Relaxed crystal structures

TbMn4Fe8 (Fmm2), relaxed in r2SCAN:
{"group": "Fmm2", "cell": {"a": 4.867, "b": 12.126, "c": 12.188}, "sites": [["Tb", "4a", 0, 0, 0], ["Mn", "8c", 0, 0.1761, 0.1884], ["Mn", "8c", 0, 0.1833, 0.8297], ["Fe", "8b", 0.25, 0.25, 0.009], ["Fe", "8c", 0, 0.1031, 0.6159], ["Fe", "8c", 0, 0.1085, 0.4049], ["Fe", "8d", 0.2459, 0, 0.761]]}
